Relaxed structures from a DFT study of these cases:
- I in place of one Pd atom in the top plane of the Pd(100) surface
- I in place of one Pd atom 1.9 Å below the Pd(100) surface
- I in place of one Pd atom 3.9 Å below the Pd(100) surface

They can include metastable forms, forms that only their symmetry keeps from distorting, and reference structures, such as a clean host or a free molecule. Many lattices were held, and may come from another functional. Learned potentials proposed many of the starting structures, and made any amorphous part.

A slab (1 I and 47 Pd atoms), relaxed in rev-vdW-DF2 with the first 16 atoms held:
48
Lattice="7.8173 0 0 0 7.8173 0 0 0 23.3" pbc="T T F"
Pd 0 0 5.5
Pd 3.909 0 5.5
Pd 1.954 1.954 5.5
Pd 5.863 1.954 5.5
Pd 0 3.909 5.5
Pd 3.909 3.909 5.5
Pd 1.954 5.863 5.5
Pd 5.863 5.863 5.5
Pd 1.954 0 7.454
Pd 5.863 0 7.454
Pd 0 1.954 7.454
Pd 3.909 1.954 7.454
Pd 1.954 3.909 7.454
Pd 5.863 3.909 7.454
Pd 0 5.863 7.454
Pd 3.909 5.863 7.454
Pd 3.911 0 9.397
Pd 7.815 0 9.397
Pd 1.954 1.956 9.397
Pd 5.863 1.959 9.404
Pd 3.913 3.909 9.404
Pd 7.813 3.909 9.404
Pd 1.954 5.861 9.397
Pd 5.863 5.858 9.404
Pd 5.863 0 11.348
Pd 1.954 3.908 11.347
Pd 1.954 0 11.351
Pd 3.91 1.955 11.351
Pd 7.816 1.955 11.351
Pd 5.863 3.909 11.374
Pd 3.91 5.862 11.35
Pd 7.816 5.862 11.35
Pd 0.009 0 13.286
Pd 3.9 0 13.286
Pd 1.955 1.945 13.286
Pd 5.863 1.961 13.321
Pd 3.915 3.909 13.319
Pd 7.812 3.909 13.318
Pd 1.954 5.872 13.285
Pd 5.863 5.857 13.321
Pd 5.863 0 15.221
Pd 1.954 3.909 15.22
Pd 0.051 1.904 15.256
Pd 3.859 1.906 15.255
Pd 5.864 3.91 15.255
Pd 0.052 5.913 15.256
Pd 3.858 5.913 15.255
I 1.958 0 16.148

A slab (1 I and 47 Pd atoms), relaxed in rev-vdW-DF2 with the first 16 atoms held:
48
Lattice="7.8173 0 0 0 7.8173 0 0 0 23.3" pbc="T T F"
Pd 0 0 5.5
Pd 3.909 0 5.5
Pd 1.954 1.954 5.5
Pd 5.863 1.954 5.5
Pd 0 3.909 5.5
Pd 3.909 3.909 5.5
Pd 1.954 5.863 5.5
Pd 5.863 5.863 5.5
Pd 1.954 0 7.454
Pd 5.863 0 7.454
Pd 0 1.954 7.454
Pd 3.909 1.954 7.454
Pd 1.954 3.909 7.454
Pd 5.863 3.909 7.454
Pd 0 5.863 7.454
Pd 3.909 5.863 7.454
Pd 0 0 9.405
Pd 3.909 0 9.396
Pd 1.952 1.952 9.4
Pd 5.866 1.952 9.4
Pd 0 3.908 9.396
Pd 3.909 3.908 9.407
Pd 1.952 5.865 9.4
Pd 5.866 5.865 9.401
Pd 1.958 0 11.354
Pd 5.86 0 11.354
Pd 0 1.957 11.354
Pd 3.908 1.953 11.356
Pd 1.953 3.908 11.356
Pd 5.864 3.908 11.356
Pd 0.001 5.86 11.354
Pd 3.909 5.864 11.356
Pd 3.909 0 13.321
Pd 1.948 1.948 13.332
Pd 5.869 1.948 13.331
Pd 0 3.908 13.321
Pd 3.909 3.908 13.279
Pd 1.948 5.868 13.331
Pd 5.869 5.869 13.331
I -0.001 7.816 13.852
Pd 3.909 2.013 15.268
Pd 2.014 3.908 15.269
Pd 5.804 3.908 15.268
Pd 3.909 5.803 15.268
Pd 5.703 0 15.435
Pd 0 2.113 15.435
Pd 0.001 5.703 15.435
Pd 2.114 7.816 15.435

A slab (1 I and 47 Pd atoms), relaxed in rev-vdW-DF2 with the first 16 atoms held:
48
Lattice="7.8173 0 0 0 7.8173 0 0 0 23.3" pbc="T T F"
Pd 0 0 5.5
Pd 3.909 0 5.5
Pd 1.954 1.954 5.5
Pd 5.863 1.954 5.5
Pd 0 3.909 5.5
Pd 3.909 3.909 5.5
Pd 1.954 5.863 5.5
Pd 5.863 5.863 5.5
Pd 1.954 0 7.454
Pd 5.863 0 7.454
Pd 0 1.954 7.454
Pd 3.909 1.954 7.454
Pd 1.954 3.909 7.454
Pd 5.863 3.909 7.454
Pd 0 5.863 7.454
Pd 3.909 5.863 7.454
Pd 1.948 1.955 9.404
Pd 5.866 1.954 9.41
Pd 0.004 3.908 9.398
Pd 3.907 3.917 9.405
Pd 1.954 5.864 9.399
Pd 5.867 5.863 9.402
Pd 0.003 7.815 9.394
Pd 3.904 7.812 9.396
Pd 3.888 1.966 11.32
Pd 5.894 7.807 11.334
Pd 0.015 1.928 11.356
Pd 1.957 3.941 11.37
Pd 5.867 3.926 11.353
Pd 0.009 5.875 11.362
Pd 3.909 5.861 11.371
Pd 1.92 7.791 11.36
Pd 1.943 1.94 13.234
Pd 5.846 1.895 13.188
Pd 3.893 7.814 13.234
Pd 7.794 3.842 13.291
Pd 3.975 3.945 13.337
Pd 1.87 5.917 13.349
Pd 5.966 5.946 13.284
I 0.511 7.777 15.219
Pd 5.693 0.181 15.267
Pd 3.609 2.01 15.291
Pd 6.054 3.019 15.501
Pd 2.528 4.515 15.519
Pd 7.692 5.212 15.532
Pd 0.832 2.554 15.61
Pd 4.98 5.373 15.612
Pd 3.062 7.176 15.662

A slab (1 I and 47 Pd atoms), relaxed in rev-vdW-DF2 with the first 16 atoms held:
48
Lattice="7.8173 0 0 0 7.8173 0 0 0 23.3" pbc="T T F"
Pd 0 0 5.5
Pd 3.909 0 5.5
Pd 1.954 1.954 5.5
Pd 5.863 1.954 5.5
Pd 0 3.909 5.5
Pd 3.909 3.909 5.5
Pd 1.954 5.863 5.5
Pd 5.863 5.863 5.5
Pd 1.954 0 7.454
Pd 5.863 0 7.454
Pd 0 1.954 7.454
Pd 3.909 1.954 7.454
Pd 1.954 3.909 7.454
Pd 5.863 3.909 7.454
Pd 0 5.863 7.454
Pd 3.909 5.863 7.454
Pd 3.935 0 9.401
Pd 7.791 0 9.401
Pd 1.954 1.98 9.401
Pd 5.863 1.963 9.415
Pd 3.918 3.908 9.416
Pd 7.808 3.908 9.416
Pd 1.954 5.837 9.401
Pd 5.863 5.854 9.415
Pd 3.938 1.982 11.41
Pd 7.788 1.982 11.41
Pd 1.954 3.908 11.415
Pd 5.863 3.907 11.406
Pd 3.939 5.833 11.41
Pd 7.787 5.833 11.41
Pd 5.863 7.816 11.416
I 1.955 7.816 11.465
Pd 1.954 1.989 13.427
Pd 5.863 1.962 13.399
Pd 3.917 3.907 13.398
Pd 7.808 3.907 13.398
Pd 1.954 5.824 13.427
Pd 5.863 5.852 13.4
Pd 3.947 7.816 13.43
Pd 7.779 7.816 13.429
Pd 5.863 3.907 15.344
Pd 1.954 7.815 15.329
Pd 3.923 1.97 15.353
Pd 7.802 1.97 15.353
Pd 1.954 3.907 15.367
Pd 3.924 5.844 15.352
Pd 7.801 5.844 15.353
Pd 5.863 7.816 15.369
